Relaxed structures: Pnma Co2Si(001) on Pmc21 ScAlN2(100) [wurtzite (11-20)]

5 cells of Co2Si(001) on 3 of ScAlN2(100), with [100] along [001]; the film is strained by +2.8% and −3.0% in the plane and +0.7% along its normal. The learned potential PET-MAD placed the film on the substrate, for up to three pairs of terminations. DFT then relaxed up to 6 Å on each side of the interface, with the rest of the substrate held and the rest of the film rigid, and the same atoms of each slab alone.

The strained slab of Pnma Co2Si(001) alone (80 Co and 40 Si atoms), relaxed in r2SCAN+rVV10:
120
Lattice="4.9339 0 0 0 17.7466 0 0 0 25.92" pbc="T T F"
Co 4.11 2.312 6.531
Co 4.11 5.861 6.531
Co 4.11 9.411 6.531
Co 4.11 12.96 6.531
Co 4.11 16.509 6.531
Si 1.549 2.312 6.707
Si 1.549 5.862 6.707
Si 1.549 9.411 6.707
Si 1.549 12.96 6.707
Si 1.549 16.509 6.707
Co 2.787 0.537 7.528
Co 2.787 4.087 7.528
Co 2.787 7.636 7.528
Co 2.787 11.185 7.528
Co 2.787 14.735 7.528
Co 0.363 0.538 7.81
Co 0.363 4.087 7.81
Co 0.363 7.636 7.81
Co 0.363 11.185 7.81
Co 0.363 14.735 7.81
Si 4.088 2.312 8.742
Si 4.088 5.862 8.742
Si 4.088 9.411 8.742
Si 4.088 12.96 8.742
Si 4.088 16.51 8.742
Co 1.722 2.312 9.023
Co 1.722 5.861 9.023
Co 1.722 9.411 9.023
Co 1.722 12.96 9.023
Co 1.722 16.509 9.023
Co 3.357 0.537 9.912
Co 3.357 4.087 9.912
Co 3.357 7.636 9.912
Co 3.357 11.185 9.912
Co 3.357 14.735 9.912
Si 1.049 0.537 10.186
Si 1.049 4.087 10.186
Si 1.049 7.636 10.186
Si 1.049 11.185 10.186
Si 1.049 14.735 10.186
Co 4.797 2.312 10.989
Co 4.797 5.862 10.989
Co 4.797 9.411 10.989
Co 4.797 12.96 10.989
Co 4.797 16.509 10.989
Co 2.324 2.312 11.437
Co 2.324 5.862 11.437
Co 2.324 9.411 11.437
Co 2.324 12.96 11.437
Co 2.324 16.51 11.437
Si 3.545 0.537 12.204
Si 3.545 4.086 12.204
Si 3.545 7.635 12.204
Si 3.545 11.185 12.204
Si 3.545 14.734 12.204
Co 0.915 0.539 12.507
Co 0.915 4.088 12.507
Co 0.915 7.638 12.507
Co 0.915 11.187 12.507
Co 0.915 14.736 12.507
Co 4.177 2.308 13.414
Co 4.177 5.858 13.414
Co 4.177 9.407 13.414
Co 4.177 12.957 13.414
Co 4.177 16.506 13.414
Si 1.546 2.311 13.716
Si 1.546 5.86 13.716
Si 1.546 9.409 13.716
Si 1.546 12.959 13.716
Si 1.546 16.508 13.716
Co 2.747 0.537 14.473
Co 2.747 4.086 14.473
Co 2.747 7.635 14.473
Co 2.747 11.185 14.473
Co 2.747 14.734 14.473
Co 0.277 0.537 14.911
Co 0.277 4.086 14.911
Co 0.277 7.636 14.911
Co 0.277 11.185 14.911
Co 0.277 14.734 14.911
Si 4.038 2.311 15.712
Si 4.038 5.861 15.712
Si 4.038 9.41 15.712
Si 4.038 12.959 15.712
Si 4.038 16.509 15.712
Co 1.73 2.312 16.009
Co 1.73 5.861 16.009
Co 1.73 9.41 16.009
Co 1.73 12.96 16.009
Co 1.73 16.509 16.009
Co 3.38 0.537 16.864
Co 3.38 4.086 16.864
Co 3.38 7.635 16.864
Co 3.38 11.185 16.864
Co 3.38 14.734 16.864
Si 1.013 0.538 17.135
Si 1.013 4.087 17.135
Si 1.013 7.636 17.135
Si 1.013 11.186 17.135
Si 1.013 14.735 17.135
Co 4.775 2.312 18.037
Co 4.775 5.861 18.037
Co 4.775 9.411 18.037
Co 4.775 12.96 18.037
Co 4.775 16.509 18.037
Co 2.333 2.311 18.39
Co 2.333 5.86 18.39
Co 2.333 9.41 18.39
Co 2.333 12.959 18.39
Co 2.333 16.508 18.39
Si 3.626 0.537 19.163
Si 3.626 4.087 19.163
Si 3.626 7.636 19.163
Si 3.626 11.185 19.163
Si 3.626 14.735 19.163
Co 1.055 0.535 19.337
Co 1.055 4.084 19.337
Co 1.055 7.633 19.337
Co 1.055 11.183 19.337
Co 1.055 14.732 19.337

The interface (36 Al, 80 Co, 72 N, 36 Sc and 40 Si atoms), relaxed in r2SCAN+rVV10:
264
Lattice="4.9339 0 0 0 17.7466 0 0 0 46.08" pbc="T T F"
N 1.918 2.082 6.513
N 4.385 3.836 6.513
N 1.918 7.997 6.513
N 4.385 9.751 6.513
N 1.918 13.913 6.513
N 4.385 15.666 6.513
Al 0.166 2.229 6.822
Al 2.633 3.689 6.822
Al 0.166 8.144 6.822
Al 2.633 9.604 6.822
Al 0.166 14.06 6.822
Al 2.633 15.52 6.822
Sc 2.455 1.004 8.13
Sc 4.923 4.914 8.132
Sc 2.455 6.919 8.13
Sc 4.923 10.83 8.132
Sc 2.455 12.835 8.13
Sc 4.923 16.745 8.132
N 4.599 1.103 8.217
N 2.132 4.816 8.217
N 4.599 7.018 8.217
N 2.132 10.731 8.217
N 4.599 12.934 8.217
N 2.132 16.647 8.217
N 1.971 2.114 9.82
N 4.437 3.802 9.819
N 1.971 8.029 9.82
N 4.437 9.717 9.819
N 1.971 13.945 9.82
N 4.437 15.633 9.819
Al 0.088 2.025 9.871
Al 2.554 3.891 9.871
Al 0.088 7.941 9.871
Al 2.554 9.806 9.871
Al 0.088 13.856 9.871
Al 2.554 15.722 9.871
Sc 2.464 1.038 11.499
N 4.626 1.085 11.499
N 2.159 4.83 11.499
Sc 4.931 4.878 11.499
Sc 2.464 6.953 11.499
N 4.626 7.001 11.499
N 2.159 10.746 11.499
Sc 4.931 10.793 11.499
Sc 2.464 12.869 11.499
N 4.626 12.917 11.499
N 2.159 16.661 11.499
Sc 4.931 16.709 11.499
Al 0.092 2.013 13.16
N 1.97 2.132 13.16
N 4.437 3.784 13.16
Al 2.559 3.903 13.16
Al 0.092 7.928 13.16
N 1.97 8.047 13.16
N 4.437 9.7 13.16
Al 2.559 9.818 13.16
Al 0.092 13.844 13.16
N 1.97 13.963 13.16
N 4.437 15.615 13.16
Al 2.559 15.734 13.16
Sc 2.464 1.038 14.82
N 4.626 1.085 14.82
N 2.159 4.83 14.82
Sc 4.931 4.878 14.82
Sc 2.464 6.953 14.82
N 4.626 7.001 14.82
N 2.159 10.746 14.82
Sc 4.931 10.793 14.82
Sc 2.464 12.869 14.82
N 4.626 12.917 14.82
N 2.159 16.661 14.82
Sc 4.931 16.709 14.82
Al 0.092 2.013 16.481
N 1.97 2.132 16.481
N 4.437 3.784 16.481
Al 2.559 3.903 16.481
Al 0.092 7.928 16.481
N 1.97 8.047 16.481
N 4.437 9.7 16.481
Al 2.559 9.818 16.481
Al 0.092 13.844 16.481
N 1.97 13.963 16.481
N 4.437 15.615 16.481
Al 2.559 15.734 16.481
Sc 2.464 1.038 18.142
N 4.626 1.085 18.142
N 2.159 4.83 18.142
Sc 4.931 4.878 18.142
Sc 2.464 6.953 18.142
N 4.626 7.001 18.142
N 2.159 10.746 18.142
Sc 4.931 10.793 18.142
Sc 2.464 12.869 18.142
N 4.626 12.917 18.142
N 2.159 16.661 18.142
Sc 4.931 16.709 18.142
Al 0.092 2.013 19.803
N 1.97 2.132 19.803
N 4.437 3.784 19.803
Al 2.559 3.903 19.803
Al 0.092 7.928 19.803
N 1.97 8.047 19.803
N 4.437 9.7 19.803
Al 2.559 9.818 19.803
Al 0.092 13.844 19.803
N 1.97 13.963 19.803
N 4.437 15.615 19.803
Al 2.559 15.734 19.803
Sc 2.465 1.003 21.444
N 4.611 1.074 21.407
N 2.15 16.653 21.393
N 2.15 4.848 21.482
Sc 4.907 4.883 21.492
Sc 2.45 6.972 21.47
N 4.607 7.014 21.453
N 2.141 10.727 21.485
Sc 4.912 10.773 21.488
Sc 2.45 12.858 21.47
N 4.619 12.894 21.46
Sc 0.009 16.716 21.468
Al 0.088 1.986 23.032
Al 2.564 15.762 23.043
N 1.951 2.101 23.086
Al 2.544 3.837 23.086
N 4.419 3.755 23.142
Al 0.057 7.921 23.128
Al 0.085 13.888 23.071
N 1.97 13.97 23.119
N 4.434 15.637 23.126
N 1.942 8.037 23.18
N 4.405 9.706 23.194
Al 2.524 9.816 23.158
N 2.05 16.825 24.46
N 4.589 0.922 24.551
N 4.545 6.817 24.629
Sc 2.398 6.783 24.734
N 4.565 13.062 24.745
Sc 2.438 1.006 24.754
N 2.106 4.649 24.793
N 2.107 10.875 24.77
Sc 4.812 10.941 24.804
Sc 4.824 4.773 24.9
Sc 2.364 13.012 24.872
Sc 0.068 16.564 24.886
Co 4.86 1.371 26.249
Co 4.726 14.046 26.349
Si 2.192 4.031 26.512
Co 4.734 7.413 26.475
Si 2.159 10.676 26.605
Co 4.567 3.602 26.971
Co 4.587 10.79 27.019
Si 1.932 14.455 27.071
Si 1.583 0.176 27.197
Si 1.975 7.371 27.197
Co 3.092 1.9 27.659
Co 3.194 12.568 27.74
Co 3.235 16.187 27.744
Co 3.369 5.562 27.767
Co 3.312 9.038 27.813
Co 0.911 5.466 27.999
Co 0.878 9.111 28.15
Co 0.827 12.56 28.116
Co 0.757 16.11 28.176
Co 0.809 2.049 28.317
Si 4.5 0.222 28.79
Si 4.452 14.341 28.775
Si 4.627 7.289 28.858
Si 4.613 3.829 29.139
Co 2.296 3.791 29.196
Co 2.262 10.848 29.236
Si 4.62 10.849 29.181
Co 2.238 0.172 29.307
Co 2.223 14.401 29.299
Co 2.246 7.277 29.363
Co 3.924 16.162 30.148
Co 3.902 1.956 30.153
Co 3.884 5.592 30.201
Co 3.906 9.026 30.185
Co 3.889 12.662 30.174
Si 1.66 1.994 30.504
Si 1.562 5.498 30.454
Si 1.6 9.084 30.471
Si 1.585 12.621 30.453
Si 1.59 16.161 30.49
Co 0.392 0.21 31.216
Co 0.379 14.392 31.234
Co 0.402 3.747 31.283
Co 0.397 7.302 31.253
Co 0.412 10.852 31.301
Co 2.871 0.197 31.7
Co 2.866 3.753 31.673
Co 2.858 7.306 31.733
Co 2.866 10.853 31.681
Co 2.861 14.405 31.7
Si 4.077 1.977 32.474
Si 4.077 5.526 32.474
Si 4.077 9.076 32.474
Si 4.077 12.625 32.474
Si 4.077 16.174 32.474
Co 1.447 1.979 32.776
Co 1.447 5.529 32.776
Co 1.447 9.078 32.776
Co 1.447 12.627 32.776
Co 1.447 16.177 32.776
Co 4.709 0.2 33.683
Co 4.709 3.749 33.683
Co 4.709 7.298 33.683
Co 4.709 10.848 33.683
Co 4.709 14.397 33.683
Si 2.078 0.202 33.985
Si 2.078 3.751 33.985
Si 2.078 7.3 33.985
Si 2.078 10.85 33.985
Si 2.078 14.399 33.985
Co 3.279 1.977 34.742
Co 3.279 5.527 34.742
Co 3.279 9.076 34.742
Co 3.279 12.625 34.742
Co 3.279 16.174 34.742
Co 0.809 1.977 35.18
Co 0.809 5.527 35.18
Co 0.809 9.076 35.18
Co 0.809 12.626 35.18
Co 0.809 16.175 35.18
Si 4.57 0.202 35.981
Si 4.57 3.752 35.981
Si 4.57 7.301 35.981
Si 4.57 10.85 35.981
Si 4.57 14.4 35.981
Co 2.262 0.203 36.278
Co 2.262 3.752 36.278
Co 2.262 7.301 36.278
Co 2.262 10.851 36.278
Co 2.262 14.4 36.278
Co 3.912 1.977 37.133
Co 3.912 5.526 37.133
Co 3.912 9.076 37.133
Co 3.912 12.625 37.133
Co 3.912 16.174 37.133
Si 1.545 1.978 37.404
Si 1.545 5.527 37.404
Si 1.545 9.077 37.404
Si 1.545 12.626 37.404
Si 1.545 16.175 37.404
Co 0.373 0.203 38.306
Co 0.373 3.752 38.306
Co 0.373 7.302 38.306
Co 0.373 10.851 38.306
Co 0.373 14.4 38.306
Co 2.865 0.202 38.659
Co 2.865 3.751 38.659
Co 2.865 7.301 38.659
Co 2.865 10.85 38.659
Co 2.865 14.399 38.659
Si 4.158 1.978 39.432
Si 4.158 5.527 39.432
Si 4.158 9.076 39.432
Si 4.158 12.626 39.432
Si 4.158 16.175 39.432
Co 1.587 1.975 39.606
Co 1.587 5.524 39.606
Co 1.587 9.074 39.606
Co 1.587 12.623 39.606
Co 1.587 16.172 39.606
